Relaxed point defects in Ti2Ge3Si (C2221)

Each is one defect in a periodic cell, named by the atoms that it adds and removes. Nearby atoms may have rearranged, and its site needn't be the most stable one. Unless it was free, the lattice is the bulk crystal's, which may come from another functional.

One interstitial Ga atom (GaGe36Si12Ti24), relaxed in r2SCAN with the lattice free:
73
Lattice="0.0165 8.6079 -0.0016 7.5001 -4.2893 -0.001 14.9877 -17.1833 -17.4944" pbc="T T T"
Ge 18.759 -18.623 -17.485
Ge 16.257 -14.326 -17.493
Ge 21.259 -14.3 -17.463
Ge 14.985 -12.189 -15.351
Si 19.979 -17.906 -15.339
Ge 17.472 -16.475 -15.345
Ti 14.976 -15.052 -15.346
Ti 19.977 -15.045 -15.344
Si 17.478 -13.606 -15.348
Ge 19.981 -12.171 -15.33
Ti 17.488 -10.749 -15.348
Si 14.989 -9.307 -15.341
Ti 18.735 -17.19 -13.177
Ge 18.686 -14.33 -13.212
Ti 16.248 -12.882 -13.168
Ge 13.713 -11.445 -13.167
Ge 16.213 -10.004 -13.216
Ti 13.762 -8.586 -13.168
Ge 13.701 -5.729 -13.2
Ge 18.7 -11.452 -13.136
Ge 16.206 -7.157 -13.149
Si 12.539 -12.252 -11.065
Ge 14.986 -13.61 -11.001
Ti 9.96 -10.719 -11.018
Ti 15.015 -10.746 -11.031
Ge 12.441 -9.233 -11.039
Si 9.96 -7.853 -10.977
Si 15.001 -7.885 -10.981
Ti 12.487 -6.435 -10.985
Ge 9.979 -4.998 -11.001
Ge 13.648 -10.174 -8.988
Ge 11.339 -2.885 -9.004
Ti 11.205 -8.578 -8.821
Ge 8.756 -7.126 -8.794
Ge 13.792 -7.119 -8.841
Ge 11.239 -5.697 -8.783
Ti 8.761 -4.263 -8.803
Ti 13.726 -4.311 -8.807
Ge 8.765 -1.359 -8.801
Ga 6.844 -4.857 -6.987
Ge 10.23 -3.188 -6.839
Ge 12.375 -7.715 -6.577
Ti 10.035 -6.477 -6.565
Si 12.479 -5.015 -6.621
Ti 12.463 -2.172 -6.629
Ti 7.51 -2.094 -6.592
Si 9.997 -0.657 -6.599
Ge 7.484 0.731 -6.605
Si 8.68 -4.419 -5.774
Ti 6.265 -4.28 -4.378
Ti 11.221 -4.279 -4.427
Ge 6.167 -1.368 -4.423
Ge 11.239 -1.391 -4.419
Ti 8.764 -0.02 -4.406
Ge 6.196 1.464 -4.397
Ge 3.751 -2.91 -4.313
Ge 8.813 -6.032 -4.166
Ge 8.601 -2.671 -4.17
Si 7.445 -3.635 -2.162
Ti 4.994 -2.137 -2.19
Ge 2.518 -0.65 -2.177
Ge 7.468 -0.672 -2.193
Si 4.979 0.739 -2.224
Ti 7.439 2.147 -2.154
Ti 2.525 2.175 -2.176
Ge 5.01 3.576 -2.196
Si 2.509 4.968 -2.178
Ge 1.286 5.733 -0.053
Ge 6.258 -2.864 -0.036
Ti 1.217 -0.011 -0.012
Ti 6.214 0.008 -0.025
Ge 3.775 1.417 -0.042
Ti 3.738 4.295 -0.017
